Relaxed structures from a DFT study of Ni(CH3C(O)CHC(CH2)O) adsorbed on Ni/Si-terminated NiSi(111)

They can include metastable forms and reference structures, such as a clean host or a free molecule. Learned potentials proposed many of the starting structures, and made any amorphous part.

A slab (C5H6Ni43O2Si48), relaxed in rev-vdW-DF2 with the first 51 atoms held:
104
Lattice="12.2077 0 0 -3.6401 9.4845 0 0 0 27.5" pbc="T T F"
Si 10.925 0.632 6
Si 5.643 3.794 6
Si 0.36 6.955 6
Ni 10.224 2.833 6.214
Ni 4.942 5.995 6.214
Ni -0.341 9.156 6.214
Si 5.426 0.475 6.349
Si 0.144 3.637 6.349
Si 7.069 6.798 6.349
Si 1.746 1.488 6.425
Si 8.671 4.65 6.425
Si 3.389 7.811 6.425
Ni 3.874 2.291 6.56
Ni -1.409 5.453 6.56
Ni 5.516 8.614 6.56
Si 8.455 1.331 6.774
Si 3.172 4.492 6.774
Si -2.11 7.654 6.774
Ni 6.365 2.25 7.511
Ni 1.083 5.412 7.511
Ni 8.008 8.573 7.511
Ni -0.119 1.743 7.78
Ni 6.806 4.905 7.78
Ni 1.523 8.066 7.78
Si 9.998 2.662 8.517
Si 4.716 5.824 8.517
Si -0.567 8.985 8.517
Ni 2.372 1.702 8.731
Ni 9.297 4.863 8.731
Ni 4.015 8.025 8.731
Si 6.102 0.357 8.942
Si 4.499 2.505 8.866
Si 0.82 3.518 8.942
Si -0.783 5.667 8.866
Si 7.745 6.68 8.942
Si 6.142 8.828 8.866
Ni 8.229 1.16 9.077
Ni 2.947 4.321 9.077
Ni -2.336 7.483 9.077
Si 0.603 0.2 9.291
Si 7.528 3.361 9.291
Si 2.246 6.522 9.291
Ni 10.721 1.119 10.028
Ni 5.438 4.28 10.028
Ni 0.156 7.441 10.028
Ni 4.236 0.612 10.296
Ni -1.046 3.773 10.296
Ni 5.879 6.934 10.296
Si 2.147 1.531 11.033
Si 9.072 4.692 11.033
Si 3.789 7.854 11.033
Ni 6.727 0.555 11.241
Ni 1.447 3.734 11.178
Ni 8.384 6.885 11.206
Si 8.868 1.344 11.437
Si 3.575 4.533 11.401
Si -1.701 7.663 11.414
Si 5.186 2.371 11.463
Si -0.086 5.551 11.498
Si 6.824 8.687 11.5
Ni 0.393 0.02 11.601
Ni 7.325 3.172 11.593
Ni 2.042 6.352 11.648
Si -0.341 2.214 11.725
Si 6.63 5.397 11.768
Si 1.305 8.571 11.768
Ni -0.809 9.462 12.531
Ni 9.753 3.138 12.617
Ni 4.471 6.276 12.633
Ni 3.308 2.626 12.791
Ni -1.953 5.754 12.87
Ni 4.92 8.909 12.871
Si 1.204 3.462 13.424
Si 6.498 0.284 13.634
Si 8.233 6.596 13.601
Ni 5.729 2.492 13.701
Ni 7.397 8.833 13.727
Ni 0.56 5.71 13.793
Ni -0.513 1.833 13.878
Ni 6.501 5.004 13.94
Ni 1.035 8.33 13.939
Si 9.509 1.196 14.023
Si 7.853 3.154 13.996
Si 4.34 4.304 14.031
Si 2.693 6.841 14
Si -1.103 7.564 14.005
Si 0.976 0.021 14.052
Si -1.093 4.091 14.273
Si 5.907 7.209 14.256
Si 4.053 1.028 14.386
Ni 1.98 1.884 14.868
O 3.593 4.653 15.48
C 2.794 5.808 15.713
C 1.313 5.479 15.8
C -0.773 4.131 16.194
C 0.74 4.202 16.189
H 0.741 6.327 16.193
O 1.402 3.124 16.308
H -1.239 5.045 16.597
H -1.135 3.24 16.721
H 4.371 6.841 16.783
C 3.319 6.553 16.93
H 2.727 7.462 17.116
H 3.257 5.9 17.817

A slab (C5H6Ni43O2Si48), relaxed in rev-vdW-DF2 with the first 51 atoms held:
104
Lattice="12.2077 0 0 -3.6401 9.4845 0 0 0 27.5" pbc="T T F"
Si 10.925 0.632 6
Si 5.643 3.794 6
Si 0.36 6.955 6
Ni 10.224 2.833 6.214
Ni 4.942 5.995 6.214
Ni -0.341 9.156 6.214
Si 5.426 0.475 6.349
Si 0.144 3.637 6.349
Si 7.069 6.798 6.349
Si 1.746 1.488 6.425
Si 8.671 4.65 6.425
Si 3.389 7.811 6.425
Ni 3.874 2.291 6.56
Ni -1.409 5.453 6.56
Ni 5.516 8.614 6.56
Si 8.455 1.331 6.774
Si 3.172 4.492 6.774
Si -2.11 7.654 6.774
Ni 6.365 2.25 7.511
Ni 1.083 5.412 7.511
Ni 8.008 8.573 7.511
Ni -0.119 1.743 7.78
Ni 6.806 4.905 7.78
Ni 1.523 8.066 7.78
Si 9.998 2.662 8.517
Si 4.716 5.824 8.517
Si -0.567 8.985 8.517
Ni 2.372 1.702 8.731
Ni 9.297 4.863 8.731
Ni 4.015 8.025 8.731
Si 6.102 0.357 8.942
Si 4.499 2.505 8.866
Si 0.82 3.518 8.942
Si -0.783 5.667 8.866
Si 7.745 6.68 8.942
Si 6.142 8.828 8.866
Ni 8.229 1.16 9.077
Ni 2.947 4.321 9.077
Ni -2.336 7.483 9.077
Si 0.603 0.2 9.291
Si 7.528 3.361 9.291
Si 2.246 6.522 9.291
Ni 10.721 1.119 10.028
Ni 5.438 4.28 10.028
Ni 0.156 7.441 10.028
Ni 4.236 0.612 10.296
Ni -1.046 3.773 10.296
Ni 5.879 6.934 10.296
Si 2.147 1.531 11.033
Si 9.072 4.692 11.033
Si 3.789 7.854 11.033
Ni 6.729 0.568 11.21
Ni 1.461 3.727 11.204
Ni 8.366 6.882 11.261
Si 8.851 1.376 11.395
Si 3.592 4.537 11.424
Si -1.699 7.656 11.425
Si 6.833 8.702 11.424
Si 5.189 2.374 11.473
Si -0.101 5.525 11.493
Ni 0.407 0.011 11.576
Ni 7.319 3.189 11.584
Ni 2.03 6.338 11.589
Si -0.302 2.237 11.77
Si 6.571 5.401 11.775
Si 1.337 8.556 11.791
Ni -0.77 9.459 12.534
Ni 4.432 6.338 12.618
Ni 9.699 3.092 12.699
Ni 3.309 2.603 12.824
Ni 4.977 8.958 12.768
Ni -1.995 5.745 12.869
Si 6.581 0.363 13.581
Si 1.305 3.464 13.592
Si 8.164 6.524 13.645
Ni 7.447 8.788 13.627
Ni 5.765 2.572 13.702
Ni 0.429 5.693 13.732
Ni -0.408 1.831 13.944
Ni 6.308 5.108 13.94
Si 0.99 0.004 13.953
Si 9.658 1.08 14.048
Si 4.167 4.373 14.043
Si 2.546 6.318 14.021
Si -1.044 7.558 14.024
Ni 1.145 8.215 13.983
Si 7.863 3.503 14.078
Si 4.227 0.943 14.227
Si -1.021 4.035 14.251
Si 5.843 7.327 14.283
Ni 3.763 8.056 14.785
O 9.018 1.014 15.643
C 8.308 3.255 15.992
H 9.354 3.599 16.112
C 8.174 1.825 16.285
H 7.624 3.876 16.583
O 3.577 8.425 16.645
C 7.212 1.303 17.132
C 3.217 9.421 17.345
H 6.666 2.034 17.73
H 1.269 8.931 18.044
C 2.269 9.108 18.475
H 2.578 8.175 18.965
H 5.839 0.432 19.211

A slab (C5H6Ni43O2Si48), relaxed in rev-vdW-DF2 with the first 51 atoms held:
104
Lattice="12.2077 0 0 -3.6401 9.4845 0 0 0 27.5" pbc="T T F"
Si 10.925 0.632 6
Si 5.643 3.794 6
Si 0.36 6.955 6
Ni 10.224 2.833 6.214
Ni 4.942 5.995 6.214
Ni -0.341 9.156 6.214
Si 5.426 0.475 6.349
Si 0.144 3.637 6.349
Si 7.069 6.798 6.349
Si 1.746 1.488 6.425
Si 8.671 4.65 6.425
Si 3.389 7.811 6.425
Ni 3.874 2.291 6.56
Ni -1.409 5.453 6.56
Ni 5.516 8.614 6.56
Si 8.455 1.331 6.774
Si 3.172 4.492 6.774
Si -2.11 7.654 6.774
Ni 6.365 2.25 7.511
Ni 1.083 5.412 7.511
Ni 8.008 8.573 7.511
Ni -0.119 1.743 7.78
Ni 6.806 4.905 7.78
Ni 1.523 8.066 7.78
Si 9.998 2.662 8.517
Si 4.716 5.824 8.517
Si -0.567 8.985 8.517
Ni 2.372 1.702 8.731
Ni 9.297 4.863 8.731
Ni 4.015 8.025 8.731
Si 6.102 0.357 8.942
Si 4.499 2.505 8.866
Si 0.82 3.518 8.942
Si -0.783 5.667 8.866
Si 7.745 6.68 8.942
Si 6.142 8.828 8.866
Ni 8.229 1.16 9.077
Ni 2.947 4.321 9.077
Ni -2.336 7.483 9.077
Si 0.603 0.2 9.291
Si 7.528 3.361 9.291
Si 2.246 6.522 9.291
Ni 10.721 1.119 10.028
Ni 5.438 4.28 10.028
Ni 0.156 7.441 10.028
Ni 4.236 0.612 10.296
Ni -1.046 3.773 10.296
Ni 5.879 6.934 10.296
Si 2.147 1.531 11.033
Si 9.072 4.692 11.033
Si 3.789 7.854 11.033
Ni 1.454 3.714 11.222
Ni 6.707 0.57 11.262
Ni 8.361 6.886 11.278
Si 8.858 1.319 11.419
Si 3.586 4.525 11.41
Si -0.082 5.532 11.438
Si -1.708 7.701 11.414
Si 5.172 2.385 11.453
Si 6.829 8.689 11.531
Ni 0.401 0.02 11.575
Ni 7.314 3.168 11.578
Ni 2.037 6.334 11.572
Si -0.325 2.226 11.775
Si 6.593 5.379 11.785
Si 1.33 8.548 11.772
Ni 9.763 3.118 12.53
Ni 4.487 6.314 12.562
Ni 2.795 0.003 12.693
Ni 3.288 2.634 12.814
Ni -1.97 5.705 12.767
Ni 4.938 8.934 12.895
Si 1.264 3.436 13.616
Si 6.514 0.269 13.666
Ni 5.74 2.532 13.663
Ni 0.465 5.665 13.669
Si 8.204 6.524 13.669
Ni 7.444 8.86 13.784
Si 7.868 3.239 13.936
Si 2.578 6.372 13.947
Si -1.036 7.455 13.897
Ni 1.132 8.175 13.949
Si 9.491 1.243 14.034
Ni -0.56 1.932 13.959
Si 4.219 4.39 14.012
Ni 6.416 5.033 13.981
Si 1.002 0.325 14.116
Si -1.097 4.107 14.242
Si 5.858 7.25 14.25
Si 4.18 0.994 14.269
Ni -2.923 7.736 15.165
O 1.506 0.135 15.876
C 3.623 1.192 16.133
H 3.118 2.171 16.166
C 2.707 0.091 16.462
O -2.229 6.863 16.74
H 4.518 1.201 16.769
C -0.573 8.516 17.278
C -1.247 7.269 17.437
H 0.364 8.63 17.826
H -0.014 5.599 17.886
C -0.694 6.28 18.427
H -1.507 5.671 18.839
H -0.13 6.763 19.234

A slab (C5H6Ni43O2Si48), relaxed in rev-vdW-DF2 with the first 51 atoms held:
104
Lattice="12.2077 0 0 -3.6401 9.4845 0 0 0 27.5" pbc="T T F"
Si 10.925 0.632 6
Si 5.643 3.794 6
Si 0.36 6.955 6
Ni 10.224 2.833 6.214
Ni 4.942 5.995 6.214
Ni -0.341 9.156 6.214
Si 5.426 0.475 6.349
Si 0.144 3.637 6.349
Si 7.069 6.798 6.349
Si 1.746 1.488 6.425
Si 8.671 4.65 6.425
Si 3.389 7.811 6.425
Ni 3.874 2.291 6.56
Ni -1.409 5.453 6.56
Ni 5.516 8.614 6.56
Si 8.455 1.331 6.774
Si 3.172 4.492 6.774
Si -2.11 7.654 6.774
Ni 6.365 2.25 7.511
Ni 1.083 5.412 7.511
Ni 8.008 8.573 7.511
Ni -0.119 1.743 7.78
Ni 6.806 4.905 7.78
Ni 1.523 8.066 7.78
Si 9.998 2.662 8.517
Si 4.716 5.824 8.517
Si -0.567 8.985 8.517
Ni 2.372 1.702 8.731
Ni 9.297 4.863 8.731
Ni 4.015 8.025 8.731
Si 6.102 0.357 8.942
Si 4.499 2.505 8.866
Si 0.82 3.518 8.942
Si -0.783 5.667 8.866
Si 7.745 6.68 8.942
Si 6.142 8.828 8.866
Ni 8.229 1.16 9.077
Ni 2.947 4.321 9.077
Ni -2.336 7.483 9.077
Si 0.603 0.2 9.291
Si 7.528 3.361 9.291
Si 2.246 6.522 9.291
Ni 10.721 1.119 10.028
Ni 5.438 4.28 10.028
Ni 0.156 7.441 10.028
Ni 4.236 0.612 10.296
Ni -1.046 3.773 10.296
Ni 5.879 6.934 10.296
Si 2.147 1.531 11.033
Si 9.072 4.692 11.033
Si 3.789 7.854 11.033
Ni 6.731 0.557 11.224
Ni 1.437 3.721 11.242
Ni 8.369 6.895 11.185
Si 8.864 1.365 11.436
Si 3.583 4.524 11.437
Si -1.7 7.69 11.403
Ni 0.377 0.002 11.531
Si 5.168 2.37 11.491
Si -0.106 5.534 11.482
Si 6.807 8.71 11.464
Ni 7.311 3.176 11.595
Ni 2.038 6.339 11.598
Si 6.606 5.384 11.726
Si -0.347 2.232 11.805
Si 1.32 8.555 11.793
Ni 9.741 3.179 12.604
Ni 4.487 6.316 12.643
Ni -0.845 9.428 12.681
Ni -1.974 5.834 12.821
Ni 3.267 2.604 12.863
Ni 4.949 8.923 12.878
Si 8.195 6.713 13.48
Si 6.553 0.258 13.616
Si 1.225 3.476 13.631
Ni 5.715 2.508 13.719
Ni 0.447 5.697 13.713
Ni 7.416 8.93 13.669
Si 0.895 0.405 13.777
Ni 6.429 4.984 13.861
Si 9.475 1.222 14.042
Ni -0.6 2.021 14.015
Si 7.842 3.101 14.026
Si 4.225 4.375 14.012
Si 2.572 6.388 13.983
Ni 1.139 8.184 13.981
Si -1.037 7.466 14.214
Si 4.231 0.907 14.26
Si 5.933 7.258 14.297
Si -1.169 4.216 14.387
Ni 8.907 4.94 14.77
O -1.689 7.469 15.811
H 2.386 0.598 16.272
C 6.179 7.096 16.259
O 8.186 5.78 16.384
C 7.652 6.926 16.497
H 5.618 6.213 16.599
C -2.427 8.3 16.567
H 5.784 8.012 16.725
C 8.45 8.088 16.831
C 1.936 0.01 17.096
H 7.929 8.907 17.33
H 1.278 0.663 17.682
H -0.862 9.158 17.722
